Relaxed surfaces of Zr4N3 (C2/m)

Miller indices refer to the conventional cell with roughly a = 10.8 Å, b = 3.3 Å, c = 5.6 Å, beta = 100.5°. A slab's termination, or an adsorbate's site, needn't be the most stable one. Unless it was free, the lattice is the bulk crystal's, which may come from another functional.

A (31-1) slab (12 N and 16 Zr atoms), relaxed in RPBE:
28
Lattice="6.5444 0 0 3.1986 6.5192 0 0 0 22.099" pbc="T T F"
N 0.008 0.013 7.489
N 3.244 3.254 7.502
N 6.497 3.278 7.464
Zr 1.538 1.703 7.57
Zr 4.963 1.689 7.683
Zr 8.214 4.816 7.681
Zr 4.795 4.861 7.669
Zr 6.501 3.292 9.812
Zr 6.523 0.012 9.907
N 4.887 1.633 9.878
Zr 3.271 3.281 9.934
N 4.855 4.891 9.861
N 8.157 4.912 9.876
Zr 6.517 6.49 9.954
Zr 4.821 4.941 12.145
N 3.284 0.021 12.238
N 6.527 0.001 12.223
Zr 4.869 1.632 12.165
N 3.252 3.279 12.221
Zr 8.161 4.9 12.192
Zr 1.639 1.621 12.287
Zr 3.344 0.052 14.43
Zr 6.47 0.096 14.418
Zr 3.176 3.224 14.416
Zr 6.601 3.21 14.529
N 1.643 1.635 14.635
N 4.895 1.659 14.597
N 8.131 4.899 14.61

A (31-1) slab with CO added as an adsorbate (1 C, 12 N, 1 O and 16 Zr atoms), relaxed in RPBE with the first 14 atoms held:
30
Lattice="6.5444 0 0 3.1986 6.5192 0 0 0 22.099" pbc="T T F"
N 0.008 0.013 6.239
N 6.497 3.278 6.214
Zr 1.538 1.703 6.32
N 3.244 3.254 6.252
Zr 4.963 1.689 6.433
Zr 8.214 4.816 6.431
Zr 4.795 4.861 6.419
N 4.887 1.633 8.628
Zr 6.501 3.292 8.562
N 4.855 4.891 8.611
N 8.157 4.912 8.626
Zr 6.523 0.012 8.657
Zr 3.271 3.281 8.684
Zr 6.517 6.49 8.704
Zr 4.866 1.618 10.915
Zr 8.164 4.905 10.918
N 3.289 0.017 11.006
N 6.542 0.002 10.97
Zr 1.65 1.613 11.003
N 3.257 3.267 10.971
Zr 4.852 4.926 10.978
Zr 6.503 0.027 13.141
Zr 3.177 3.243 13.135
N 8.167 4.875 13.242
Zr 6.498 6.503 13.222
N 1.582 1.62 13.35
N 4.862 1.638 13.358
Zr 6.514 3.255 13.351
C 4.759 4.893 13.452
O 5.725 4.899 14.542

A (31-1) slab with CO added as an adsorbate (1 C, 12 N, 1 O and 16 Zr atoms), relaxed in RPBE with the first 14 atoms held:
30
Lattice="6.5444 0 0 3.1986 6.5192 0 0 0 22.099" pbc="T T F"
N 0.008 0.013 6.239
N 6.497 3.278 6.214
Zr 1.538 1.703 6.32
N 3.244 3.254 6.252
Zr 4.963 1.689 6.433
Zr 8.214 4.816 6.431
Zr 4.795 4.861 6.419
N 4.887 1.633 8.628
Zr 6.501 3.292 8.562
N 4.855 4.891 8.611
N 8.157 4.912 8.626
Zr 6.523 0.012 8.657
Zr 3.271 3.281 8.684
Zr 6.517 6.49 8.704
Zr 4.868 1.645 10.925
Zr 8.17 4.914 10.925
N 3.296 0.012 10.968
N 6.533 0.004 10.963
Zr 1.655 1.615 10.996
N 3.226 3.285 11.012
Zr 4.831 4.927 10.962
Zr 3.311 0.053 13.146
Zr 6.532 0.081 13.133
Zr 3.232 3.283 13.225
N 4.909 1.589 13.287
N 1.629 1.729 13.301
N 8.127 4.907 13.32
Zr 6.508 3.284 13.354
C 4.858 5.028 13.528
O 4.83 4.005 14.553
